Relaxed structures: amorphous Hf69Al17Y14 oxide

A learned potential made each cell by melting and quenching, and DFT then relaxed it at 0 K.

A cell of the glass, with its volume free (Al6Hf24O63Y4), relaxed in r2SCAN+rVV10:
97
Lattice="10.6855 0 0 0 10.6855 0 0 0 10.6855" pbc="T T T"
Al 8.745 3.933 0.044
O 3.836 4.202 0.013
Al 9.213 6.853 0.134
O 2.725 6.936 0.153
O 0.072 7.721 0.278
O 5.304 6.252 0.427
O 4.005 0.53 0.681
O 9.099 2.402 0.732
Al 5.578 4.419 0.719
O 9.593 5.26 0.825
Hf 3.046 2.428 1.06
Y 1.18 5.583 1.144
O 5.221 2.711 1.322
O 1.233 3.458 1.311
O 8.026 7.417 1.334
O 5.206 8.93 1.341
O 9.794 0.064 1.422
Y 0.985 9.597 1.352
O 7.33 10.285 1.502
O 1.574 0.985 1.709
Hf 4.03 7.347 1.714
Hf 5.487 0.223 2.003
Hf 10.577 2.055 2.113
O 6.32 4.828 2.364
O 3.264 5.503 2.412
O 2.569 8.628 2.443
Hf 7.484 6.406 3.013
O 10.255 8.649 3.036
Hf 8.68 9.877 3.028
O 6.73 1.566 3.161
O 3.637 2.229 3.153
Hf 5.538 3.173 3.304
O 9.278 3.358 3.344
O 0.939 5.952 3.487
O 9.864 0.845 3.785
O 4.408 7.428 3.751
O 7.328 8.335 3.751
O 4.945 10.205 3.826
O 1.086 2.691 3.894
O 9.177 6.151 4.085
Hf 3.225 9.096 4.329
Hf 3.102 5.875 4.381
Hf 10.583 4.414 4.503
Al 2.767 2.953 4.589
Hf 0.178 7.628 4.627
O 4.252 4.034 4.717
O 1.41 9.915 4.665
Hf 8.204 2.022 4.798
O 6.746 5.846 4.827
O 7.83 10.641 4.787
O 6.69 3.288 5.012
Hf 0.724 0.993 5.179
O 2.136 7.512 5.194
Hf 6.33 9.377 5.266
O 1.898 4.461 5.435
O 9.869 2.93 5.762
O 9.337 8.284 5.775
O 2.537 1.778 5.933
Hf 8.263 6.516 5.984
O 4.331 6.056 6.074
O 4.359 9.128 6.057
O 10.435 5.783 6.182
Hf 5.687 4.572 6.321
O 6.687 7.74 6.571
O 10.39 0.594 6.732
O 7.841 1.9 6.947
O 7.646 4.956 7.072
O 6.665 10.214 7.096
O 5.03 2.826 7.278
Hf 4.732 7.611 7.261
Hf 1.314 5.151 7.535
Y 9.128 9.711 7.639
Hf 9.679 2.432 7.793
O 0.948 3.172 7.789
Hf 3.002 2.427 7.88
Hf 6.116 1.205 7.954
O 2.743 6.921 8.008
O 0.062 8.411 8.037
O 3.145 4.408 8.115
O 4.131 0.603 8.341
O 5.628 5.551 8.317
Al 7.427 5.152 8.837
O 9.002 3.928 8.976
O 9.637 0.916 9.071
O 4.822 7.973 9.173
Hf 1.35 7.841 9.29
O 0.864 5.738 9.352
O 8.139 6.67 9.415
Hf 3.915 5.826 9.501
O 8.207 9.455 9.649
Al 3.233 0.211 9.819
O 6.712 1.238 9.797
O 2.49 1.857 9.773
O 2.069 9.615 10.007
O 7.023 4.295 10.392
Y 6.599 8.211 10.433
Hf 8.418 0.537 10.591

A cell of the glass, with its volume free (Al6Hf24O66Y6), relaxed in r2SCAN+rVV10:
102
Lattice="10.8125 0 0 0 10.8125 0 0 0 10.8125" pbc="T T T"
O 2.781 1.646 0.067
O 3.979 4.351 0.121
O 4.178 10.318 0.125
O 10.673 3.1 0.223
Hf 5.857 9.066 0.331
O 8.827 5.53 0.44
Hf 9.511 9.663 0.443
Hf 1.248 7.354 0.864
Hf 4.266 2.584 1.147
Hf 2.389 10.53 1.215
O 8.695 0.405 1.402
Y 4.636 6.018 1.432
O 6.183 2.146 1.646
O 6.309 7.487 1.582
O 0.379 9.089 1.654
Hf 7.907 6.443 1.901
O 6.428 4.891 1.97
O 2.719 6.888 1.97
O 8.878 8.376 2.147
O 6.089 10.031 2.203
Y 10.1 1.85 2.342
O 1.289 1.095 2.42
O 3.681 1.074 2.398
O 0.045 6.544 2.495
Al 6.896 3.361 2.636
O 3.283 9.379 2.617
O 8.616 3.324 2.692
O 3.441 3.601 2.668
Al 10.51 8.212 3.106
O 0.459 3.602 3.527
Hf 4.704 10.614 3.548
Y 7.896 9.977 3.624
Hf 2.217 2.376 3.718
O 4.687 6.449 3.697
Al 0.582 5.373 3.764
O 7.805 6.008 3.901
Hf 3.058 7.762 3.949
O 9.598 0.454 4.114
O 1.148 8.674 4.095
O 2.166 5.741 4.32
O 6.573 3.396 4.386
O 9.595 8.627 4.595
O 6.248 0.461 4.754
Y 8.865 3.98 4.761
Hf 5.903 5.434 4.879
O 4.437 9.149 4.916
O 3.648 1.441 4.978
O 10.147 5.749 4.986
O 7.109 8.385 5.099
O 1.018 1.278 5.184
Hf 0.2 10.184 5.256
Hf 8.624 7.105 5.566
O 4.583 4.065 5.741
Hf 5.431 2.112 5.929
O 2.78 7.426 5.934
O 1.976 3.463 6.08
Hf 3.019 5.425 6.154
O 2.11 10.117 6.197
O 7.663 5.338 6.295
O 5.116 6.471 6.352
Hf 5.894 9.367 6.461
Hf 2.351 1.227 6.727
O 9.518 3.254 6.686
Al 2.798 8.743 7.02
O 10.16 10.138 7.045
O 4.983 0.32 7.087
O 7.008 2.592 7.056
O 7.587 10.352 7.116
O 1.158 5.72 7.188
Hf 0.524 3.815 7.407
O 9.394 7.471 7.428
Y 9.006 1.21 7.556
O 3.912 2.311 7.707
O 4.362 8.736 7.81
O 6.842 7.992 7.858
O 0.489 1.783 7.959
Hf 7.807 4.169 8.042
O 3.559 5.638 8.21
O 1.557 8.31 8.17
Hf 5.224 6.864 8.388
Hf 8.475 9.114 8.435
Hf 0.174 6.858 8.473
O 2.392 0.127 8.666
O 9.841 4.919 8.689
O 6.045 4.901 8.759
O 1.917 3.595 9.007
Hf 4.08 3.892 9.018
Hf 4.456 0.514 9.11
O 8.364 2.735 9.306
Al 1.244 9.615 9.369
O 8.952 0.049 9.505
O 6.252 10.519 9.637
O 10.428 8.596 9.661
Hf 1.078 1.961 9.927
O 5.216 2.216 9.957
O 0.624 5.991 10.34
O 4.929 7.437 10.303
Al 10.122 4.708 10.486
O 7.869 8.699 10.459
O 0.584 0.061 10.619
Y 7.341 1.386 10.612
O 2.153 8.827 10.699

A cell of the glass, with its volume free (Al6Hf24O63Y4), relaxed in r2SCAN+rVV10:
97
Lattice="10.477 0 0 0 10.477 0 0 0 10.477" pbc="T T T"
Hf 1.838 8.993 0.011
Hf 6.985 2.439 0.51
O 2.528 2.351 0.983
Hf 0.646 1.534 1.057
O 9.014 1.656 1.144
Al 3.387 3.941 1.121
O 10.05 4.472 1.133
O 4.558 5.327 1.082
Hf 4.086 0.908 1.196
Hf 1.035 5.941 1.183
Hf 6.557 5.869 1.175
O 4.933 9.481 1.265
O 4.897 2.849 1.456
O 2.157 10.414 1.641
O 1.964 7.734 1.752
O 6.711 1.096 2.002
O 7.315 3.898 1.979
O 2.314 4.84 2.245
O 5.651 7.17 2.443
O 8.001 6.316 2.523
O 10.154 9.371 2.504
Hf 8.623 0.5 2.836
O 7.557 9.178 2.826
O 10.448 6.307 2.896
Hf 9.122 4.604 3.022
O 0.234 1.415 3.128
Y 3.769 6.304 3.089
O 4.482 0.982 3.194
Hf 5.54 9.002 3.18
Hf 1.683 9.244 3.236
Hf 5.933 2.637 3.3
Hf 9.052 7.83 3.285
O 3.56 8.467 3.685
O 7.792 2.071 3.98
O 5.323 4.558 3.954
O 10.398 3.796 4.386
O 2.401 0.183 4.535
O 8.073 5.025 4.719
O 8.745 10.365 4.897
Al 4.092 0.875 4.953
Hf 0.977 2.11 4.959
O 3.135 5.489 5.02
Al 6.456 5.624 4.963
O 5.807 7.273 4.999
O 0.738 8.664 4.987
O 5.656 10.043 5.04
O 5.43 2.19 5.249
O 2.938 2.512 5.152
O 8.766 7.582 5.173
Hf 7.426 1.168 5.812
Hf 4.167 3.95 5.901
O 0.578 0.584 6.25
Y 9.62 4.833 6.313
Hf 2.014 9.529 6.302
O 5.961 4.721 6.427
Al 2.511 6.361 6.361
Hf 9.393 9.016 6.376
O 8.164 2.841 6.548
Hf 5.353 8.484 6.545
O 3.787 0.105 6.646
O 3.293 7.917 6.607
O 0.842 6.457 6.683
O 0.617 3.178 6.869
O 7.275 8.961 7.111
O 8.739 0.298 7.492
O 6.239 1.301 7.512
O 3.061 5.086 7.486
O 5.735 6.898 7.784
O 9.218 7.453 7.8
O 0.797 8.971 7.841
O 4.54 3.103 7.873
Hf 6.693 3.453 7.878
O 8.104 5.009 8.035
Y 0.076 1.15 8.298
Al 0.362 7.082 8.308
Hf 4.238 1.063 8.372
O 2.338 1.791 8.389
Hf 1.79 3.717 8.508
O 5.313 9.508 8.581
O 0.199 5.176 8.712
Hf 7.503 7.149 8.792
Hf 7.203 10.353 8.756
O 8.136 2.481 9.275
Y 4.355 5.823 9.292
Hf 9.196 4.317 9.706
O 0.321 2.814 9.773
O 6.29 4.193 9.847
O 3.356 7.773 9.769
O 7.866 8.905 9.806
O 3.371 10.361 9.899
O 5.652 1.193 10.017
O 0.705 7.317 10.043
O 2.523 4.714 10.149
Al 4.81 8.721 10.13
O 0.486 0.058 10.183
O 5.897 7.241 10.253
O 8.234 6.02 10.368

A cell of the glass, with its volume free (Al6Hf25O65Y4), relaxed in r2SCAN+rVV10:
100
Lattice="10.8048 0 0 0 10.8048 0 0 0 10.8048" pbc="T T T"
O 2.498 1.702 0.177
O 7.936 5.732 0.315
O 5.209 1.816 0.41
Al 9.775 5.45 0.44
Hf 5.239 3.84 0.623
O 3.226 4.376 0.729
O 0.73 5.325 0.804
Y 4.848 8.609 0.807
O 9.333 8.483 0.962
O 0.908 9.833 0.978
O 10.676 2.629 1.068
Hf 6.948 1.265 1.507
O 6.804 7.63 1.471
Hf 10.673 0.606 1.744
O 6.95 3.33 1.717
O 2.998 6.904 1.711
O 5.376 5.484 1.806
O 6.03 10.299 1.893
O 8.715 0.413 2.183
O 9.351 4.952 2.16
Hf 7.364 5.621 2.302
O 3.579 9.541 2.368
Y 1.728 8.542 2.493
Hf 3.515 5.175 2.805
Y 8.002 9.011 2.771
O 4.366 3.337 2.99
Hf 10.803 3.814 2.991
O 0.604 1.896 3.292
O 1.699 4.631 3.26
O 0.579 10.163 3.472
O 6.325 1.256 3.679
O 8.147 6.903 3.708
Hf 4.674 10.398 3.746
O 6.619 4.71 4.233
Al 1.25 0.729 4.395
Hf 5.636 2.956 4.44
O 1.427 7.542 4.39
O 6.441 9.541 4.359
O 3.015 0.724 4.526
O 4.201 5.881 4.623
O 10.087 4.149 4.841
O 8.906 9.639 4.777
O 9.094 1.649 4.993
O 4.052 8.654 4.977
Hf 7.641 0.338 5.239
Al 5.761 5.706 5.425
Al 8.262 6.658 5.45
Y 0.049 8.926 5.469
Hf 2.802 7.056 5.768
O 0.631 0.17 5.929
O 5.013 0.166 5.866
O 6.583 7.203 5.881
O 1.598 5.355 6.013
Al 10.673 5.382 5.981
O 9.903 6.988 6.01
O 4.459 2.768 6.064
Al 3.525 1.22 6.229
O 6.979 2.374 6.153
Hf 5.604 9.025 6.239
Hf 8.931 3.07 6.348
O 8.27 5.147 6.43
O 1.958 2.313 6.573
O 1.815 8.314 6.93
O 5.74 4.881 6.96
O 7.24 10.125 7.013
O 3.502 5.825 7.445
Hf 2.307 4.121 7.528
O 10.418 4.41 7.457
Hf 0.842 0.989 7.708
O 4.527 8.223 7.736
O 3.001 0.308 7.807
O 9.582 1.5 7.754
Hf 5.793 3.035 7.839
O 7.914 3.374 8.39
Hf 8.784 5.282 8.531
Hf 5.236 6.245 8.498
O 5.75 1.112 8.612
O 3.769 2.901 8.573
Hf 2.71 9.09 8.572
O 7.229 6.691 8.692
O 0.858 10.035 8.658
Hf 7.284 10.528 9.002
O 0.74 2.458 9.109
O 8.844 9.252 9.227
O 1.86 4.821 9.322
O 5.626 4.446 9.546
Hf 3.925 1.12 9.739
Hf 9.444 2.202 9.688
O 9.755 6.715 9.785
O 1.601 7.956 9.949
O 6.402 9.121 10.015
O 9.684 4.144 10.051
O 4.227 6.897 10.106
O 3.776 9.944 10.098
Hf 10.635 9.19 10.224
O 7.765 1.193 10.393
O 10.196 0.462 10.521
Hf 7.914 7.707 10.456
Hf 2.366 6.247 10.674
Hf 1.46 3.344 10.772
